Relaxed point defects in Y3IrNi3 (R-3)

Each is one defect in a periodic cell, named by the atoms that it adds and removes. Nearby atoms may have rearranged, and its site needn't be the most stable one. Unless it was free, the lattice is the bulk crystal's, which may come from another functional.

One interstitial He atom (HeIr2Ni6Y6), relaxed in r2SCAN with the lattice free:
15
Lattice="0.5673 0.1919 5.7111 -0.7095 -7.2738 -9.7624 5.9165 2.9732 -8.7626" pbc="T T T"
Y 4.944 -1.995 -11.41
Ni 1.373 -4.615 -9.157
Ir 5.812 2.595 -8.705
Ni 4.798 -0.828 -8.544
Y 3.784 -3.486 -8.386
Ni 3.078 -1.353 -6.924
Ir 6.116 2.729 -6.017
Y 0.759 -5.477 -5.612
Ni 2.621 -3.086 -5.274
Y 2.139 -0.423 -4.488
Ni 4.978 0.94 -4.47
Ni 0.325 -2.821 -4.324
He 2.7 1.099 -2.755
Y 1.168 -2.293 -1.518
Y 4.538 1.528 -1.338
